Relaxed surfaces of MoAl2 (Cmcm)

Miller indices refer to the conventional cell with roughly a = 3.7 Å, b = 13.4 Å, c = 3.7 Å. A slab's termination, or an adsorbate's site, needn't be the most stable one. Unless it was free, the lattice is the bulk crystal's, which may come from another functional.

A (010) slab with C added as an adsorbate (Al32CMo16), relaxed in r2SCAN with the first 24 atoms held:
49
Lattice="0 7.373 0 -7.3554 -3.6865 0 0 0 25.996" pbc="T T F"
Al -6.436 0 6.105
Al -2.758 0 6.105
Al -6.436 3.686 6.105
Al -2.758 3.686 6.105
Mo -4.597 -1.843 6.43
Mo -4.597 1.843 6.43
Mo -0.919 1.843 6.43
Mo -0.919 5.53 6.43
Al -6.436 -1.843 8.421
Al -4.597 0 8.398
Al -0.919 0 8.398
Al -6.436 1.843 8.421
Al -2.758 1.843 8.421
Al -4.597 3.686 8.398
Al -0.919 3.686 8.398
Al -2.758 5.53 8.421
Mo -6.436 0 10.478
Mo -2.758 0 10.478
Mo -6.436 3.686 10.478
Mo -2.758 3.686 10.478
Al -4.597 -1.843 10.806
Al -4.597 1.843 10.806
Al -0.919 1.843 10.806
Al -0.919 5.53 10.806
Al -6.434 -1.843 12.677
Al -6.437 1.843 12.674
Al -2.757 1.843 12.674
Al -2.76 5.53 12.677
Mo -4.597 0 13.038
Mo -0.919 0 13.033
Mo -4.597 3.686 13.038
Mo -0.919 3.686 13.033
Al -4.597 1.843 14.985
Al -0.9 1.843 15.028
Al -0.938 5.53 15.028
Al -4.597 -1.843 15.062
Al -6.431 -0.008 15.11
Al -2.763 -0.008 15.11
Al -6.431 3.695 15.11
Al -2.763 3.695 15.11
Mo -6.47 -1.843 17.061
Mo -6.406 1.843 17.136
Mo -2.788 1.843 17.136
Mo -2.724 5.53 17.061
Al -0.919 0 17.474
Al -0.919 3.686 17.474
Al -4.597 -0.121 17.572
Al -4.597 3.807 17.572
C -4.597 1.843 18.008

A (010) slab with O added as an adsorbate (Al32Mo16O), relaxed in r2SCAN with the first 24 atoms held:
49
Lattice="0 7.373 0 -7.3554 -3.6865 0 0 0 25.996" pbc="T T F"
Al -6.436 0 6.105
Al -2.758 0 6.105
Al -6.436 3.686 6.105
Al -2.758 3.686 6.105
Mo -4.597 -1.843 6.43
Mo -4.597 1.843 6.43
Mo -0.919 1.843 6.43
Mo -0.919 5.53 6.43
Al -6.436 -1.843 8.421
Al -4.597 0 8.398
Al -0.919 0 8.398
Al -6.436 1.843 8.421
Al -2.758 1.843 8.421
Al -4.597 3.686 8.398
Al -0.919 3.686 8.398
Al -2.758 5.53 8.421
Mo -6.436 0 10.478
Mo -2.758 0 10.478
Mo -6.436 3.686 10.478
Mo -2.758 3.686 10.478
Al -4.597 -1.843 10.806
Al -4.597 1.843 10.806
Al -0.919 1.843 10.806
Al -0.919 5.53 10.806
Al -6.438 -1.843 12.689
Al -6.435 1.843 12.682
Al -2.756 1.843 12.689
Al -2.759 5.53 12.682
Mo -4.597 0 13.015
Mo -0.919 -0.001 13.029
Mo -4.597 3.686 13.015
Mo -0.919 3.687 13.029
Al -4.612 -1.843 15.041
Al -4.583 1.843 15.041
Al -0.919 5.53 15.018
Al -6.441 0.004 15.117
Al -2.753 -0.003 15.116
Al -0.919 1.843 15.088
Al -6.441 3.683 15.117
Al -2.753 3.69 15.116
Mo -6.449 -1.843 17.082
Mo -6.385 1.843 17.078
Mo -2.746 1.843 17.082
Mo -2.809 5.53 17.077
Al -4.597 0 17.359
Al -4.597 3.687 17.359
Al -0.919 -0.036 17.544
Al -0.919 3.722 17.544
O -0.919 5.53 18.212
